Relaxed structures from a DFT study of a stack of SiO2 on Si(001) (model 3)

They can include metastable forms and reference structures, such as a clean host or a free molecule. Learned potentials proposed many of the starting structures, and made any amorphous part.

A periodic cell (H6O69Si133), relaxed in r2SCAN:
208
Lattice="10.8886 0 0 0 10.8886 0 0.5359 0.1607 30.0152" pbc="T T T"
O 2.815 8.192 0.147
O 8.322 2.705 0.24
Si 4.402 4.107 0.629
Si 1.66 7.101 0.6
Si 3.935 9.314 0.621
Si 1.29 1.286 0.712
Si 9.143 9.099 0.741
Si 7.251 1.563 0.768
Si 9.436 3.775 0.827
Si 7.455 7.378 0.764
Si 2.821 5.41 1.844
Si 5.58 8.21 1.939
Si 2.835 0.035 1.966
Si 8.327 5.519 1.964
Si 0.094 8.207 1.966
Si 5.679 2.771 2.052
Si 8.302 10.845 2.093
Si 0.047 2.619 2.171
Si 4.231 1.386 3.326
Si 1.491 4.087 3.319
Si 4.224 6.763 3.259
Si 1.46 9.568 3.343
Si 6.987 4.165 3.396
Si 9.718 6.79 3.375
Si 6.843 9.566 3.407
Si 9.633 1.267 3.515
Si 2.855 8.154 4.634
Si 2.859 2.739 4.691
Si 0.166 5.434 4.736
Si 5.561 5.47 4.72
Si 8.282 8.168 4.689
Si 5.535 0.042 4.764
Si 8.295 2.739 4.758
Si 0.148 10.848 4.814
Si 1.506 1.376 6.09
Si 6.918 1.394 6.11
Si 4.212 4.096 6.075
Si 9.683 4.077 6.098
Si 1.523 6.816 6.065
Si 6.932 6.824 6.081
Si 4.177 9.518 6.062
Si 9.633 9.496 6.11
Si 8.3 5.443 7.428
Si 2.864 5.458 7.447
Si 0.133 8.145 7.437
Si 5.561 8.186 7.437
Si 2.841 10.885 7.441
Si 0.142 2.717 7.465
Si 5.564 2.749 7.456
Si 8.288 10.899 7.452
Si 4.201 1.374 8.785
Si 9.654 1.361 8.83
Si 1.508 4.082 8.807
Si 6.945 4.096 8.813
Si 4.222 6.821 8.823
Si 9.668 6.785 8.795
Si 1.473 9.525 8.801
Si 6.912 9.55 8.809
Si 8.287 8.153 10.12
Si 2.872 2.728 10.171
Si 8.29 2.732 10.193
Si 11.026 5.424 10.158
Si 5.596 5.456 10.176
Si 2.841 8.185 10.175
Si 5.546 10.931 10.157
Si 11.017 10.877 10.18
Si 1.515 1.355 11.521
Si 6.877 1.399 11.547
Si 4.245 4.089 11.54
Si 9.676 4.088 11.549
Si 1.5 6.773 11.518
Si 6.962 6.815 11.535
Si 9.622 9.495 11.494
Si 4.189 9.588 11.525
Si 10.958 8.087 12.832
Si 5.579 8.222 12.819
Si 8.213 10.843 12.811
Si 11.057 2.709 12.867
Si 2.906 5.452 12.894
Si 8.322 5.454 12.924
Si 5.563 2.775 12.989
Si 2.849 10.925 12.951
Si 9.595 1.312 14.074
Si 1.428 9.434 14.13
Si 1.562 4.056 14.234
Si 4.279 6.892 14.209
Si 6.969 4.16 14.349
Si 9.663 6.792 14.336
Si 6.887 9.526 14.26
Si 4.202 1.411 14.385
Si 10.883 10.751 15.39
Si 8.377 2.676 15.539
Si 2.813 8.176 15.524
Si 11.101 5.391 15.598
Si 8.264 8.197 15.648
Si 5.764 5.761 15.657
Si 5.581 10.904 15.682
Si 3.048 2.975 15.764
O 1.068 0.886 16.094
Si 10.111 3.645 16.791
Si 7.265 1.151 16.934
Si 4.217 4.631 16.874
Si 1.79 6.565 16.898
Si 3.999 9.633 16.894
Si 9.405 9.76 16.915
Si 0.824 2.005 17.241
O 2.339 2.604 17.256
Si 6.912 7.134 17.258
O 3.013 5.611 17.434
O 8.347 10.909 17.446
H 3.09 10.565 17.618
O 6.747 1.994 18.235
O 5.01 4.008 18.153
H 9.712 4.02 18.16
O 1.074 7.213 18.209
O 9.99 8.998 18.248
Si 5.376 8.538 18.386
O 11.196 1.201 18.549
Si 6.308 3.406 18.893
O 7.553 4.454 18.908
O 9.557 6.435 18.951
Si 10.615 7.675 18.96
Si 7.98 6.021 19.131
O 5.99 9.817 19.242
O 4.768 7.513 19.529
Si 10.917 1.219 20.137
O 5.845 3.125 20.399
O 9.327 1.158 20.499
O 11.039 8.109 20.46
O 0.666 2.587 20.682
O 7.713 6.318 20.721
Si 5.653 10.395 20.726
O 0.7 10.757 20.749
O 4.669 0.785 20.761
O 3.255 2.949 21.021
Si 4.559 7.66 21.136
Si 4.72 2.334 21.241
O 1.588 4.952 21.404
Si 10.936 9.422 21.402
O 7.038 10.877 21.378
O 3.034 7.253 21.482
O 4.916 9.194 21.54
Si 8.597 0.238 21.63
Si 1.78 3.333 21.573
O 9.355 9.696 21.658
O 5.513 6.673 21.98
Si 7.009 6.102 22.171
Si 2.331 6.061 22.319
O 6.984 4.543 22.635
O 5.215 2.506 22.776
O 0.794 9.154 22.8
O 8.753 0.96 23.059
O 1.519 2.815 23.078
O 3.478 5.236 23.111
O 1.349 6.68 23.436
O 7.714 6.954 23.357
Si 6.208 3.489 23.603
H 1.973 3.23 23.82
Si 0.669 8.045 23.965
O 10.022 7.724 24.259
Si 8.095 1.199 24.507
O 7.216 2.558 24.454
Si 3.922 5.112 24.649
O 5.342 4.353 24.666
Si 8.581 7.203 24.7
O 7.188 10.793 24.918
O 2.748 4.201 25.311
O 4.046 6.567 25.327
O 1.356 8.59 25.303
O 9.321 1.42 25.538
O 8.716 5.798 25.514
O 7.955 8.352 25.665
O 5.438 8.821 25.721
H 2.827 10.58 25.846
Si 6.886 9.545 25.918
O 0.76 2.684 26.161
Si 4.545 7.652 26.423
Si 2.147 9.424 26.44
Si 2.039 3.56 26.613
Si 10.16 2.227 26.651
O 9.357 3.601 26.99
Si 8.971 5.18 26.99
O 3.253 8.392 27.065
O 3.125 2.607 27.333
O 5.298 4.142 27.418
O 6.936 10.17 27.421
O 5.405 6.824 27.53
O 1.639 4.776 27.59
O 1.104 9.958 27.56
O 5.381 1.435 27.733
O 10.189 6.023 27.682
O 7.609 5.356 27.836
O 10.361 1.189 27.886
Si 4.576 2.808 28.011
Si 6.025 5.436 28.099
Si 6.157 0.219 28.487
Si 0.581 5.524 28.552
Si 11.028 10.763 28.579
O 9.918 9.737 29.179
O 1.375 6.725 29.286
H 7.703 7.302 29.346
O 5.099 10.182 29.294
O 7.216 0.917 29.482
O 4.422 3.1 29.599
O 10.909 4.445 29.608
H 2.344 2.385 29.729
O 5.763 5.351 29.705
O 0.959 0.33 29.893

A periodic cell (H6O69Si133), relaxed in HSE06:
208
Lattice="10.8886 0 0 0 10.8886 0 0.5359 0.1607 30.0152" pbc="T T T"
O 2.823 8.184 0.179
O 8.32 2.706 0.275
Si 4.411 4.114 0.643
Si 1.669 7.092 0.626
Si 3.941 9.307 0.649
Si 1.296 1.276 0.73
Si 7.252 1.56 0.79
Si 7.468 7.377 0.801
Si 9.156 9.102 0.766
Si 9.436 3.772 0.855
Si 2.835 5.412 1.869
Si 2.831 0.021 1.989
Si 8.331 5.515 1.996
Si 0.101 8.2 1.986
Si 5.587 8.206 1.964
Si 5.676 2.768 2.067
Si 8.305 10.843 2.113
Si 0.052 2.61 2.187
Si 4.229 1.381 3.34
Si 1.498 4.082 3.331
Si 4.23 6.761 3.282
Si 6.984 4.16 3.414
Si 9.723 6.787 3.394
Si 1.46 9.559 3.366
Si 6.848 9.564 3.424
Si 9.636 1.264 3.532
Si 2.859 8.149 4.65
Si 2.861 2.735 4.702
Si 0.173 5.428 4.746
Si 5.563 5.466 4.736
Si 8.285 8.165 4.7
Si 5.536 0.04 4.774
Si 8.296 2.735 4.768
Si 0.149 10.843 4.827
Si 1.507 1.374 6.098
Si 6.919 1.391 6.117
Si 4.212 4.092 6.084
Si 9.686 4.074 6.104
Si 1.526 6.811 6.075
Si 6.935 6.822 6.09
Si 4.179 9.517 6.07
Si 9.633 9.493 6.118
Si 8.303 5.44 7.43
Si 0.134 8.142 7.438
Si 5.562 8.184 7.44
Si 2.842 10.882 7.444
Si 0.142 2.714 7.468
Si 5.566 2.746 7.458
Si 2.866 5.454 7.453
Si 8.288 10.897 7.455
Si 4.202 1.371 8.784
Si 9.653 1.359 8.829
Si 1.507 4.08 8.807
Si 6.946 4.093 8.81
Si 4.222 6.819 8.823
Si 9.669 6.783 8.793
Si 1.473 9.522 8.798
Si 6.912 9.549 8.809
Si 8.288 8.15 10.113
Si 2.872 2.725 10.164
Si 8.288 2.729 10.187
Si 11.026 5.424 10.153
Si 5.597 5.454 10.169
Si 2.839 8.183 10.17
Si 5.546 10.93 10.152
Si 11.016 10.874 10.172
Si 1.516 1.352 11.507
Si 6.875 1.397 11.541
Si 4.245 4.087 11.527
Si 9.673 4.088 11.536
Si 1.499 6.772 11.512
Si 6.961 6.814 11.523
Si 9.622 9.493 11.483
Si 4.186 9.587 11.514
Si 11.056 2.707 12.844
Si 10.956 8.089 12.821
Si 5.575 8.22 12.801
Si 8.213 10.838 12.798
Si 2.908 5.449 12.879
Si 8.318 5.453 12.907
Si 2.847 10.924 12.937
Si 5.559 2.773 12.976
Si 9.598 1.312 14.05
Si 1.428 9.438 14.118
Si 1.558 4.053 14.207
Si 4.278 6.891 14.191
Si 6.88 9.521 14.24
Si 6.963 4.162 14.328
Si 9.654 6.793 14.315
Si 4.196 1.409 14.368
Si 10.874 10.75 15.371
Si 8.374 2.675 15.504
Si 2.814 8.174 15.506
Si 11.099 5.391 15.56
Si 5.759 5.76 15.639
Si 8.243 8.184 15.628
Si 3.034 2.972 15.74
Si 5.578 10.901 15.658
O 1.045 0.868 16.111
Si 10.103 3.651 16.748
Si 4.207 4.627 16.846
Si 7.262 1.154 16.9
Si 1.783 6.559 16.867
Si 4.004 9.628 16.875
Si 9.386 9.752 16.878
Si 0.808 2.014 17.228
O 2.323 2.606 17.226
Si 6.901 7.127 17.251
O 3.004 5.607 17.4
O 8.339 10.908 17.405
H 3.093 10.562 17.592
O 5.009 4.009 18.118
H 9.689 4.046 18.106
O 6.746 2.005 18.193
O 1.055 7.201 18.172
O 9.981 8.987 18.2
Si 5.37 8.537 18.38
O 11.178 1.256 18.558
Si 6.3 3.405 18.865
O 7.543 4.454 18.896
O 9.546 6.441 18.942
Si 10.606 7.677 18.927
Si 7.976 6.016 19.125
O 5.978 9.816 19.233
O 4.768 7.519 19.528
Si 10.908 1.244 20.144
O 5.826 3.117 20.364
O 11.041 8.131 20.415
O 9.322 1.18 20.517
O 4.663 0.783 20.75
O 0.658 2.6 20.709
O 7.717 6.303 20.717
Si 5.648 10.396 20.715
O 0.69 10.773 20.729
O 3.248 2.945 21.023
Si 4.567 7.665 21.134
Si 4.713 2.331 21.222
O 1.595 4.954 21.429
Si 10.929 9.432 21.367
O 7.035 10.879 21.359
O 3.048 7.248 21.483
O 4.914 9.2 21.534
Si 8.591 0.236 21.624
Si 1.783 3.336 21.59
O 9.349 9.698 21.618
O 5.534 6.696 21.98
Si 7.02 6.104 22.171
Si 2.337 6.071 22.331
O 6.969 4.55 22.638
O 5.219 2.505 22.751
O 0.778 9.161 22.767
O 8.744 0.921 23.069
O 1.535 2.814 23.093
O 3.478 5.252 23.131
O 1.352 6.706 23.433
O 7.745 6.94 23.356
Si 6.2 3.482 23.592
H 1.973 3.237 23.836
Si 0.671 8.073 23.95
O 10.033 7.749 24.274
O 7.213 2.549 24.43
Si 8.091 1.195 24.51
O 5.325 4.319 24.666
Si 3.923 5.105 24.664
Si 8.596 7.213 24.704
O 7.182 10.803 24.949
O 2.738 4.212 25.328
O 4.073 6.553 25.344
O 1.373 8.645 25.267
O 9.32 1.44 25.529
O 8.743 5.819 25.531
O 7.95 8.361 25.657
O 5.44 8.818 25.75
Si 6.883 9.548 25.938
H 2.849 10.601 25.89
O 0.764 2.681 26.18
Si 4.545 7.645 26.44
Si 2.15 9.435 26.441
Si 2.039 3.561 26.63
Si 10.159 2.229 26.652
O 9.364 3.608 26.993
Si 8.982 5.187 27.001
O 3.239 8.379 27.055
O 3.135 2.618 27.343
O 5.319 4.136 27.436
O 6.927 10.169 27.442
O 1.632 4.763 27.616
O 5.395 6.818 27.555
O 1.092 9.948 27.557
O 10.196 6.018 27.71
O 5.376 1.433 27.771
O 7.614 5.369 27.834
O 10.35 1.174 27.874
Si 4.581 2.813 28.029
Si 6.033 5.436 28.114
Si 6.158 0.217 28.514
Si 0.583 5.516 28.58
Si 11.029 10.761 28.579
O 9.932 9.739 29.206
O 1.388 6.705 29.318
O 5.11 10.18 29.331
H 7.72 7.291 29.385
O 7.217 0.916 29.506
O 4.414 3.121 29.61
O 10.905 4.448 29.64
O 5.781 5.346 29.718
H 2.386 2.38 29.775
O 0.971 0.347 29.876
